Relaxed surfaces of Nb3C2S2Pb (R-3m)

Miller indices refer to the conventional cell with roughly a = 3.2 Å, c = 42.1 Å. A slab's termination, or an adsorbate's site, needn't be the most stable one. Unless it was free, the lattice is the bulk crystal's, which may come from another functional.

A (0001) slab (2 C, 3 Nb, 1 Pb and 2 S atoms), relaxed in r2SCAN with the first 3 atoms held:
8
Lattice="3.231 0 0 -1.6155 2.7982 0 0 0 26.0907" pbc="T T F"
Nb 1.616 0.933 11.578
C 0 1.865 12.855
Nb 0 0 14.129
S 0 0 7.408
Nb 0 1.865 9.048
C 0 0 10.32
S 0 1.865 15.756
Pb 0 1.865 18.503

A (0001) slab (8 C, 12 Nb, 4 Pb and 8 S atoms), relaxed in r2SCAN:
32
Lattice="3.231 0 0 0 11.1926 0 0 0 29.0261" pbc="T T F"
Pb 0 0.083 7.66
Pb 1.616 8.314 7.661
S 1.616 2.798 10.308
S 0 5.591 10.303
S 1.616 8.391 10.349
S 0 11.191 10.35
Nb 1.616 4.664 11.948
Nb 0 1.887 11.962
Nb 0 7.43 11.964
Nb 1.616 10.259 11.978
C 1.616 2.803 13.242
C 0 5.598 13.238
C 1.616 8.39 13.228
C 0 11.19 13.233
Nb 1.616 0.933 14.513
Nb 0 3.741 14.499
Nb 1.616 6.529 14.513
Nb 0 9.317 14.527
C 0 1.868 15.793
C 1.616 4.668 15.798
C 0 7.46 15.788
C 1.616 10.255 15.784
Nb 1.616 2.8 17.048
Nb 0 5.628 17.062
Nb 1.616 8.394 17.078
Nb 0 11.171 17.064
S 0 1.867 18.676
S 1.616 4.667 18.677
S 0 7.467 18.724
S 1.616 10.26 18.718
Pb 0 1.782 21.366
Pb 1.616 4.744 21.365
